Relaxed surfaces of RuRhZn6 (Fm-3m)

Miller indices refer to the conventional cell with roughly a = 7.5 Å. A slab's termination, or an adsorbate's site, needn't be the most stable one. Unless it was free, the lattice is the bulk crystal's, which may come from another functional.

A (111) slab (2 Rh, 2 Ru and 12 Zn atoms), relaxed in RPBE with the first 8 atoms held:
16
Lattice="5.4492 0 0 -2.7246 4.7192 0 0 0 21.0939" pbc="T T F"
Zn 0 1.566 5.805
Zn -1.369 3.936 5.805
Zn 1.369 3.936 5.805
Rh 2.725 1.573 6.16
Zn 1.362 0.787 8.185
Zn 4.087 0.787 8.185
Ru 0 3.146 8.185
Zn 2.725 3.146 8.185
Rh 0 0 10.403
Zn -1.338 2.374 10.401
Zn 1.338 2.374 10.401
Zn 0 4.691 10.401
Ru 2.725 1.573 12.413
Zn 0 1.572 12.789
Zn -1.363 3.933 12.789
Zn 1.363 3.933 12.789

A (111) slab (2 Rh, 2 Ru and 12 Zn atoms), relaxed in RPBE with the first 8 atoms held:
16
Lattice="5.4492 0 0 -2.7246 4.7192 0 0 0 21.0939" pbc="T T F"
Zn 0 1.572 5.798
Zn -1.363 3.933 5.798
Zn 1.363 3.933 5.798
Ru 2.725 1.573 6.16
Rh 0 0 8.185
Zn 2.725 0 8.185
Zn -1.362 2.36 8.185
Zn 1.362 2.36 8.185
Zn 1.333 0.77 10.391
Zn 4.116 0.77 10.391
Ru 0 3.146 10.43
Zn 2.725 3.179 10.391
Rh 2.725 1.573 12.398
Zn 0 1.563 12.782
Zn -1.371 3.937 12.782
Zn 1.371 3.937 12.782

A (111) slab with H added as an adsorbate (1 H, 2 Rh, 2 Ru and 12 Zn atoms), relaxed in RPBE with the first 8 atoms held:
17
Lattice="5.4492 0 0 -2.7246 4.7192 0 0 0 21.0939" pbc="T T F"
Zn 0 1.566 5.805
Zn -1.369 3.936 5.805
Zn 1.369 3.936 5.805
Rh 2.725 1.573 6.16
Zn 1.362 0.787 8.185
Zn 4.087 0.787 8.185
Ru 0 3.146 8.185
Zn 2.725 3.146 8.185
Zn -1.336 2.375 10.383
Zn 1.342 2.375 10.383
Zn 0.003 4.694 10.383
Rh 0.003 0.002 10.47
Ru 2.731 1.577 12.466
Zn 0.006 1.577 12.797
Zn -1.356 3.936 12.797
Zn 1.367 3.935 12.797
H 2.743 1.583 14.097

A (111) slab with S added as an adsorbate (2 Rh, 2 Ru, 1 S and 12 Zn atoms), relaxed in RPBE with the first 8 atoms held:
17
Lattice="5.4492 0 0 -2.7246 4.7192 0 0 0 21.0939" pbc="T T F"
Zn 0 1.566 5.805
Zn -1.369 3.936 5.805
Zn 1.369 3.936 5.805
Rh 2.725 1.573 6.16
Zn 1.362 0.787 8.185
Zn 4.087 0.787 8.185
Ru 0 3.146 8.185
Zn 2.725 3.146 8.185
Zn -1.328 2.351 10.36
Zn 1.328 2.351 10.36
Zn 0 4.686 10.438
Rh 2.725 4.627 10.515
Ru 2.725 1.673 12.434
Zn 0 1.562 12.604
Zn -1.432 3.826 12.959
Zn 1.432 3.826 12.959
S 2.725 0.275 14.36

A (111) slab with S added as an adsorbate (2 Rh, 2 Ru, 1 S and 12 Zn atoms), relaxed in RPBE with the first 8 atoms held:
17
Lattice="5.4492 0 0 -2.7246 4.7192 0 0 0 21.0939" pbc="T T F"
Zn 0 1.572 5.798
Zn -1.363 3.933 5.798
Zn 1.363 3.933 5.798
Ru 2.725 1.573 6.16
Rh 0 0 8.185
Zn 2.725 0 8.185
Zn -1.362 2.36 8.185
Zn 1.362 2.36 8.185
Zn 1.321 0.767 10.358
Zn 2.72 3.19 10.358
Zn 4.096 0.782 10.461
Ru 0.044 3.12 10.486
Rh 2.554 1.671 12.425
Zn -1.398 3.951 12.563
Zn 0.021 1.622 12.922
Zn 1.328 3.889 12.918
S 3.806 0.947 14.382

A (111) slab with S added as an adsorbate (2 Rh, 2 Ru, 1 S and 12 Zn atoms), relaxed in RPBE with the first 8 atoms held:
17
Lattice="5.4492 0 0 -2.7246 4.7192 0 0 0 21.0939" pbc="T T F"
Zn 0 1.566 5.805
Zn -1.369 3.936 5.805
Zn 1.369 3.936 5.805
Rh 2.725 1.573 6.16
Zn 1.362 0.787 8.185
Zn 4.087 0.787 8.185
Ru 0 3.146 8.185
Zn 2.725 3.146 8.185
Zn -1.312 2.327 10.405
Zn 1.334 2.376 10.404
Rh -2.681 4.694 10.409
Zn 0.053 4.692 10.405
Ru 2.735 1.567 12.465
Zn -1.33 3.914 12.632
Zn 0.166 1.553 12.931
Zn 1.462 3.799 12.931
S 3.951 0.865 14.406
